Relaxed structures: C2/m Lu2Si2O7(110) on P-3m1 La2O3(0001)

3 cells of Lu2Si2O7(110) on 6 of La2O3(0001), with [1-1-2] along [11-20]; the film is strained by +3.6% and +0.4% in the plane and −1.6% along its normal. The learned potential PET-MAD placed the film on the substrate, for up to three pairs of terminations. DFT then relaxed up to 6 Å on each side of the interface, with the rest of the substrate held and the rest of the film rigid, and the same atoms of each slab alone.

The interface (36 La, 24 Lu, 138 O and 24 Si atoms), relaxed in r2SCAN+rVV10:
222
Lattice="-7.8482 0 0 1.9621 -10.1951 0 0 0 51.2" pbc="T T F"
O -5.887 -7.933 6.621
O -1.963 -7.933 6.621
O -3.925 -4.535 6.621
O -0.001 -4.535 6.621
O -5.888 -1.136 6.621
O -1.963 -1.136 6.621
La -3.927 -9.068 7.249
La -0.003 -9.068 7.249
La -5.889 -5.67 7.249
La -1.965 -5.67 7.249
La -3.927 -2.271 7.249
La -0.003 -2.271 7.249
O -5.884 -10.188 8.784
O -1.959 -10.188 8.784
O -3.921 -6.79 8.784
O 0.003 -6.79 8.784
O -5.883 -3.392 8.784
O -1.959 -3.392 8.784
La -5.889 -7.932 10.278
La -1.965 -7.932 10.278
La -3.927 -4.533 10.278
La -0.003 -4.533 10.278
La -5.889 -1.135 10.278
La -1.965 -1.135 10.278
O -3.922 -9.061 10.951
O 0.002 -9.061 10.951
O -5.884 -5.663 10.951
O -1.96 -5.663 10.951
O -3.922 -2.265 10.951
O 0.002 -2.265 10.951
O -5.886 -7.929 12.717
O -1.962 -7.929 12.717
O -3.924 -4.531 12.717
O 0 -4.531 12.717
O -5.886 -1.133 12.717
O -1.962 -1.133 12.717
La -3.924 -9.062 13.375
La 0 -9.062 13.375
La -5.886 -5.664 13.375
La -1.962 -5.664 13.375
La -3.924 -2.266 13.375
La 0 -2.266 13.375
O -3.924 -6.797 14.866
O 0 -6.797 14.866
O -5.886 -3.398 14.866
O -1.962 -3.398 14.866
O -3.924 0 14.866
O 0 0 14.866
La -5.886 -7.929 16.357
La -1.962 -7.929 16.357
La -3.924 -4.531 16.357
La 0 -4.531 16.357
La -5.886 -1.133 16.357
La -1.962 -1.133 16.357
O -3.924 -9.062 17.015
O 0 -9.062 17.015
O -5.886 -5.664 17.015
O -1.962 -5.664 17.015
O -3.924 -2.266 17.015
O 0 -2.266 17.015
O -1.955 -7.995 18.732
O -3.95 -4.602 18.76
O -5.844 -1.101 18.799
O -5.905 -7.833 18.852
O -1.937 -1.148 18.87
O -0.034 -4.534 18.965
La -3.947 -9.039 19.407
La -0.002 -9.069 19.482
La -2.011 -5.766 19.478
La -5.896 -5.565 19.502
La -3.908 -2.344 19.494
La 0.059 -2.203 19.53
O -5.715 -9.935 20.847
O -5.716 -3.203 20.793
O -2.318 -3.853 21.046
O -0.362 -7.164 21.126
O -3.719 -7.037 21.14
O -3.787 -0.016 21.332
O -0.281 -2.251 22.106
O -6.084 -5.598 22.181
La -5.867 -7.899 22.274
La -0.247 -4.527 22.36
La -6.093 -1.142 22.419
La -4.022 -4.622 22.513
La -2.067 -8.064 22.633
La -2.13 -1.064 22.867
O -4.198 -2.382 23.33
O -4.16 -9.278 23.437
O -1.981 -5.755 23.421
O 0.721 -9.296 23.605
O -7.556 -1.34 24.737
O -5.124 -7.185 24.916
O -0.251 -4.009 24.902
O -1.321 -7.967 24.971
O -4.399 -4.556 24.954
O -3.412 -0.526 25.075
Lu -5.593 -9.348 25.185
Lu -1.349 -5.904 25.433
Lu -4.428 -2.461 25.443
Si 0.116 -2.635 25.714
Si -1.113 -9.328 25.847
Si -4.615 -5.935 25.8
O 0.397 -9.351 26.468
O -3.142 -6.132 26.544
O -6.289 -2.697 26.505
O -1.077 -2.393 26.812
O -5.682 -5.636 26.983
O -2.172 -9.188 27.09
O -4.871 -9.588 27.277
O -0.43 -6.178 27.383
O -3.645 -2.806 27.376
Si -2.158 -2.645 28.03
Si -3.45 -9.462 28.066
Si 1.039 -6.032 28.083
Lu 0.959 -9.569 28.517
Lu -2.367 -6.23 28.582
Lu -5.621 -2.83 28.577
O -6.384 -7.42 28.829
O -1.785 -4.026 28.813
O -5.097 -0.666 28.856
O -3.41 -8.137 29.047
O -2.068 -1.306 28.971
O -6.694 -4.725 29.072
O -0.608 -9.056 30.05
O -3.878 -5.658 30.05
O -7.148 -2.259 30.05
O -5.463 -9.769 30.122
O -0.885 -6.371 30.122
O -4.155 -2.972 30.122
Lu -4.943 -7.586 30.47
Lu -0.365 -4.188 30.47
Lu -3.635 -0.79 30.47
Si -0.514 -7.702 30.966
Si -3.784 -4.303 30.966
Si -7.054 -0.905 30.966
O 0.95 -7.616 31.682
O -2.32 -4.218 31.682
O -5.59 -0.819 31.682
O -1.684 -7.811 32.093
O -4.954 -4.413 32.093
O -0.376 -1.014 32.093
O -4.323 -7.995 32.499
O 0.255 -4.597 32.499
O -3.015 -1.198 32.499
Si -2.858 -7.912 33.216
Si -6.128 -4.514 33.216
Si -1.55 -1.116 33.216
Lu -6.278 -8.026 33.711
Lu -1.7 -4.628 33.711
Lu -4.97 -1.229 33.711
O 0.504 -9.955 34.13
O -2.492 -9.243 34.063
O -2.766 -6.557 34.13
O -5.762 -5.845 34.063
O -6.036 -3.158 34.13
O -1.184 -2.446 34.063
O 0.046 -7.452 35.208
O -3.224 -4.054 35.208
O -6.494 -0.656 35.208
O -4.809 -8.166 35.28
O -0.23 -4.767 35.28
O -3.5 -1.369 35.28
Lu -1.019 -9.381 35.628
Lu -4.289 -5.983 35.628
Lu 0.289 -2.584 35.628
Si -4.437 -9.497 36.124
Si 0.141 -6.098 36.124
Si -3.129 -2.7 36.124
O -2.973 -9.411 36.84
O -6.244 -6.012 36.84
O -1.665 -2.614 36.84
O -5.608 -9.606 37.251
O -1.03 -6.208 37.251
O -4.3 -2.809 37.251
O -0.398 -9.79 37.657
O -3.668 -6.392 37.657
O -6.939 -2.993 37.657
Si 1.066 -9.707 38.373
Si -2.204 -6.309 38.373
Si -5.474 -2.911 38.373
Lu -2.353 -9.821 38.869
Lu -5.623 -6.423 38.869
Lu -1.045 -3.024 38.869
O -1.837 -7.639 39.221
O -5.108 -4.241 39.221
O -0.529 -0.843 39.221
O 1.159 -8.352 39.288
O -2.111 -4.953 39.288
O -5.381 -1.555 39.288
O -3.909 -9.272 40.31
O 0.669 -5.874 40.31
O -2.601 -2.475 40.31
O -0.94 -9.975 40.547
O -4.21 -6.577 40.547
O 0.368 -3.178 40.547
Lu -0.364 -7.792 40.82
Lu -3.635 -4.393 40.82
Lu -6.905 -0.995 40.82
Si -3.871 -7.974 41.312
Si 0.708 -4.576 41.312
Si -2.563 -1.178 41.312
O -2.396 -7.793 42.008
O -5.666 -4.394 42.008
O -1.088 -0.996 42.008
O -5.041 -8.347 42.379
O -0.463 -4.949 42.379
O -3.733 -1.55 42.379
O 0.255 -7.913 42.912
O -3.015 -4.515 42.912
O -6.286 -1.116 42.912
Si -6.079 -8.027 43.641
Si -1.501 -4.629 43.641
Si -4.771 -1.23 43.641
Lu -1.612 -8.022 43.925
Lu -4.882 -4.624 43.925
Lu -0.303 -1.225 43.925
O -2.336 -10.009 44.268
O -5.606 -6.611 44.268
O -1.027 -3.212 44.268
O 1.619 -9.384 44.52
O -1.651 -5.986 44.52
O -4.921 -2.587 44.52

The strained slab of C2/m Lu2Si2O7(110) alone (24 Lu, 84 O and 24 Si atoms), relaxed in r2SCAN+rVV10:
132
Lattice="-7.8482 0 0 1.9621 -10.1951 0 0 0 33.6" pbc="T T F"
O -1.071 -8.016 7.011
O -4.341 -4.617 7.011
O -7.611 -1.219 7.012
O -4.967 -7.389 7.256
O -0.389 -3.991 7.255
O -3.659 -0.593 7.255
Lu -5.699 -9.376 7.586
Lu -1.121 -5.978 7.586
Lu -4.391 -2.579 7.586
Si -1.218 -9.375 7.892
Si -4.488 -5.976 7.892
Si 0.09 -2.578 7.892
O 0.3 -9.5 8.604
O -2.97 -6.102 8.604
O -6.24 -2.704 8.604
O -2.26 -9.058 9.142
O -5.53 -5.66 9.142
O -0.952 -2.261 9.142
O -4.92 -9.598 9.489
O -0.341 -6.199 9.488
O -3.611 -2.801 9.488
Si -3.445 -9.429 10.195
Si 1.133 -6.031 10.195
Si -2.137 -2.632 10.195
Lu 0.906 -9.61 10.691
Lu -2.364 -6.212 10.691
Lu -5.634 -2.813 10.691
O -6.376 -7.437 10.952
O -1.798 -4.039 10.953
O -5.068 -0.64 10.952
O -3.412 -8.12 11.186
O -6.682 -4.722 11.186
O -2.104 -1.324 11.186
O -0.621 -9.056 12.181
O -3.891 -5.658 12.181
O -7.161 -2.26 12.181
O -5.476 -9.77 12.254
O -0.898 -6.371 12.254
O -4.168 -2.973 12.254
Lu -4.957 -7.587 12.602
Lu -0.378 -4.188 12.602
Lu -3.648 -0.79 12.602
Si -0.527 -7.702 13.098
Si -3.797 -4.304 13.098
Si -7.067 -0.905 13.098
O 0.937 -7.616 13.814
O -2.333 -4.218 13.814
O -5.603 -0.82 13.814
O -1.697 -7.811 14.224
O -4.967 -4.413 14.224
O -0.389 -1.015 14.224
O -4.336 -7.996 14.631
O 0.242 -4.597 14.631
O -3.028 -1.199 14.631
Si -2.872 -7.913 15.348
Si -6.142 -4.514 15.348
Si -1.563 -1.116 15.348
Lu -6.291 -8.027 15.843
Lu -1.713 -4.628 15.843
Lu -4.983 -1.23 15.843
O -2.505 -9.243 16.194
O -5.775 -5.845 16.194
O -1.197 -2.447 16.194
O 0.491 -9.956 16.262
O -2.779 -6.557 16.262
O -6.049 -3.159 16.262
O 0.033 -7.453 17.339
O -3.237 -4.055 17.339
O -6.507 -0.656 17.339
O -4.822 -8.166 17.411
O -0.244 -4.768 17.411
O -3.514 -1.369 17.411
Lu -1.032 -9.382 17.76
Lu -4.302 -5.983 17.76
Lu 0.276 -2.585 17.76
Si -4.45 -9.497 18.255
Si 0.128 -6.099 18.255
Si -3.142 -2.7 18.255
O -2.987 -9.411 18.971
O -6.257 -6.013 18.971
O -1.679 -2.614 18.971
O -5.621 -9.606 19.382
O -1.043 -6.208 19.382
O -4.313 -2.81 19.382
O -0.412 -9.79 19.788
O -3.682 -6.392 19.788
O -6.952 -2.994 19.788
Si 1.053 -9.708 20.505
Si -2.217 -6.309 20.505
Si -5.487 -2.911 20.505
Lu -2.367 -9.821 21.001
Lu -5.637 -6.423 21.001
Lu -1.059 -3.025 21.001
O 1.145 -8.352 21.419
O -1.851 -7.64 21.352
O -2.125 -4.954 21.419
O -5.121 -4.242 21.352
O -5.395 -1.555 21.419
O -0.543 -0.843 21.352
O -3.923 -9.272 22.441
O 0.655 -5.874 22.441
O -2.615 -2.476 22.441
O -0.953 -9.975 22.678
O -4.223 -6.577 22.678
O 0.355 -3.179 22.678
Lu -0.378 -7.792 22.952
Lu -3.648 -4.394 22.952
Lu -6.918 -0.996 22.952
Si -3.884 -7.975 23.444
Si 0.694 -4.576 23.444
Si -2.576 -1.178 23.444
O -2.409 -7.793 24.14
O -5.679 -4.395 24.14
O -1.101 -0.997 24.14
O -5.054 -8.347 24.511
O -0.476 -4.949 24.511
O -3.746 -1.55 24.511
O 0.241 -7.913 25.044
O -3.029 -4.515 25.044
O -6.299 -1.117 25.044
Si -6.093 -8.028 25.772
Si -1.515 -4.629 25.772
Si -4.785 -1.231 25.772
Lu -1.625 -8.022 26.056
Lu -4.895 -4.624 26.056
Lu -0.317 -1.226 26.056
O -2.349 -10.009 26.399
O -5.619 -6.611 26.399
O -1.041 -3.213 26.399
O 1.605 -9.384 26.652
O -1.665 -5.986 26.652
O -4.935 -2.588 26.652
